Relaxed crystal structures

Cs2CrCl4F2 (C2/m), relaxed in r2SCAN+U+rVV10:
{"group": "C2/m", "cell": {"a": 9.75, "b": 10.038, "c": 6.926, "beta": 134.28}, "sites": [["Cs", "4g", 0, 0.278, 0], ["Cr", "2c", 0, 0, 0.5], ["Cl", "4h", 0, 0.2327, 0.5], ["Cl", "4i", 0.1989, 0, 0.4314], ["F", "4i", 0.2067, 0, 0.858]]}

CsCr2Cl4F3 (I41/amd), relaxed in r2SCAN+U+rVV10:
{"group": "I4_1/amd", "origin": 2, "cell": {"a": 7.183, "c": 15.856}, "sites": [["Cs", "4b", 0, 0.25, 0.375], ["Cr", "8e", 0, 0.25, -0.0019], ["Cl", "16f", 0.2192, 0, 0], ["F", "4a", 0, 0.75, 0.125], ["F", "8e", 0, 0.25, 0.1126]]}

Cs2Cr2Cl3F3 (Cc), relaxed in r2SCAN+U+rVV10:
{"group": "Cc", "cell": {"a": 6.941, "b": 12.208, "c": 11.546, "beta": 92.13}, "sites": [["Cs", "4a", 0, 0.0097, 0], ["Cs", "4a", -0.0276, 0.6604, 0.3317], ["Cr", "4a", 0.0185, 0.3357, 0.2144], ["Cr", "4a", 0.0174, 0.3207, 0.4638], ["Cl", "4a", 0.0112, 0.5159, 0.0756], ["Cl", "4a", 0.2301, 0.2574, 0.0802], ["Cl", "4a", -0.2605, 0.2677, 0.1044], ["F", "4a", 0.0217, 0.1938, 0.3621], ["F", "4a", 0.228, 0.3831, 0.3222], ["F", "4a", -0.1526, 0.3923, 0.3373]]}

CsCrCl2F (Cc), relaxed in r2SCAN+U+rVV10:
{"group": "Cc", "cell": {"a": 6.787, "b": 12.555, "c": 11.69, "beta": 103.63}, "sites": [["Cs", "4a", 0.054, -0.0161, 0], ["Cs", "4a", 0.0757, 0.6439, 0.1936], ["Cr", "4a", 0.0328, 0.3064, 0.0789], ["Cr", "4a", 0.0757, 0.3164, 0.3461], ["Cl", "4a", 0.0355, 0.5137, -0.0678], ["Cl", "4a", 0.2328, 0.2396, -0.0453], ["F", "4a", -0.2239, 0.235, -0.0102], ["Cl", "4a", 0.0937, 0.1469, 0.252], ["Cl", "4a", 0.3189, 0.39, 0.2086], ["F", "4a", -0.121, 0.3566, 0.1948]]}

CsCr2Cl3F3 (P-1), relaxed in r2SCAN+U+rVV10:
{"group": "P-1", "cell": {"a": 7.454, "b": 7.711, "c": 7.914, "alpha": 88.65, "beta": 68.03, "gamma": 66.71}, "sites": [["Cs", "2i", 0.2519, 0.32, 0.6709], ["Cr", "1a", 0, 0, 0], ["Cr", "1b", 0, 0, 0.5], ["Cr", "1d", 0.5, 0, 0], ["Cr", "1e", 0.5, 0.5, 0], ["Cl", "2i", 0.1957, 0.6678, 0.9345], ["Cl", "2i", 0.2312, 0.6678, 0.3931], ["Cl", "2i", 0.3003, 0.0821, 0.3172], ["F", "2i", 0.0585, 0.0029, 0.7391], ["F", "2i", 0.2486, 0.0468, 0.9546], ["F", "2i", 0.4447, 0.2682, 0.9875]]}

CrCl2 (Cc), relaxed in r2SCAN:
{"group": "Cc", "cell": {"a": 3.814, "b": 5.974, "c": 12.309, "beta": 95.32}, "sites": [["Cr", "4a", 0, 0.3238, 0], ["Cl", "4a", -0.533, 0.503, 0.1154], ["Cl", "4a", 0.5331, 0.1446, -0.1154]]}

Cs2Cr2Cl5F (C2), relaxed in r2SCAN+U+rVV10:
{"group": "C2", "cell": {"a": 7.168, "b": 12.418, "c": 11.742, "beta": 92.54}, "sites": [["Cs", "4c", -0.001, 0, -0.2536], ["Cs", "2a", 0, 0.6794, 0], ["Cs", "2b", 0, 0.3309, 0.5], ["Cr", "4c", -0.0022, 0.3175, -0.1218], ["Cr", "4c", -0.0034, 0.6588, -0.3653], ["Cl", "4c", 0.0013, 0.5093, -0.2369], ["Cl", "4c", 0.2359, 0.2601, -0.2425], ["Cl", "4c", -0.2551, 0.2539, -0.2524], ["Cl", "2a", 0, 0.1316, 0], ["F", "4c", 0.179, 0.3634, 0.0058], ["Cl", "2b", 0, 0.8083, 0.5], ["Cl", "4c", 0.2448, 0.5777, -0.513]]}
